Relaxed structures: P63/mmc La(0001) on Fm-3m Au(111)

4 cells of La(0001) on 7 of Au(111), with [2-1-10] along [2-31]; the film is strained by +2.5% and +2.5% in the plane and −2.2% along its normal. The learned potential PET-MAD placed the film on the substrate, for up to three pairs of terminations. DFT then relaxed up to 6 Å on each side of the interface, with the rest of the substrate held and the rest of the film rigid, and the same atoms of each slab alone.

The interface (Au35La16), relaxed in r2SCAN+rVV10:
51
Lattice="-1.4537 7.5535 0 -5.8147 -5.0357 0 0 0 34.56" pbc="T T F"
Au -5.813 -3.36 6.962
Au -4.359 -0.842 6.962
Au -1.452 -0.842 6.962
Au -5.813 1.676 6.962
Au -2.906 1.676 6.962
Au -4.359 4.194 6.962
Au -1.452 4.194 6.962
Au -4.361 -2.522 9.39
Au -5.814 -0.004 9.39
Au -2.907 -0.004 9.39
Au -4.361 2.514 9.39
Au -1.454 2.514 9.39
Au -2.907 5.032 9.39
Au -1.453 7.55 9.39
Au -5.815 -1.679 11.761
Au -2.907 -1.679 11.761
Au -4.361 0.839 11.761
Au -1.454 0.839 11.761
Au -5.815 3.357 11.761
Au -2.907 3.357 11.761
Au -1.454 5.875 11.761
Au -4.367 -0.872 14.1
Au -1.366 -0.865 14.08
Au -2.9 1.767 14.085
Au -5.8 -3.351 14.156
Au -5.799 1.683 14.166
Au -4.347 4.204 14.15
Au -1.416 4.208 14.239
Au -2.8 0.058 16.265
Au -5.558 -0.432 16.735
Au -4.586 2.237 16.694
Au -1.805 2.704 16.727
Au -5.795 -4.457 16.787
Au -3.71 -2.582 16.756
Au -2.387 5.491 16.75
La -5.616 -2.396 19.195
La -2.633 0.072 19.156
La -6.312 1.317 19.186
La -3.404 3.846 19.152
La -3.33 -2.052 22.134
La -0.413 0.507 22.113
La -4.063 1.707 22.122
La -1.175 4.273 22.1
La -4.881 -0.28 25.169
La -1.974 2.238 25.169
La -5.608 3.497 25.169
La -2.701 6.015 25.169
La -3.451 -1.958 27.878
La -0.544 0.56 27.878
La -4.178 1.819 27.878
La -1.271 4.337 27.878

The strained slab of P63/mmc La(0001) alone (La16), relaxed in r2SCAN+rVV10:
16
Lattice="-1.4537 7.5535 0 -5.8147 -5.0357 0 0 0 21.6" pbc="T T F"
La -3.944 -0.165 6.344
La -1.001 2.362 6.369
La -4.674 3.622 6.362
La -1.736 6.163 6.379
La -2.482 -1.825 9.143
La -3.205 1.94 9.133
La -5.376 -4.343 9.183
La -6.104 -0.571 9.157
La -3.914 -0.149 12.299
La -1.007 2.369 12.299
La -4.641 3.628 12.299
La -1.733 6.146 12.299
La -5.391 -4.345 15.009
La -2.484 -1.827 15.009
La -6.118 -0.568 15.009
La -3.211 1.95 15.009
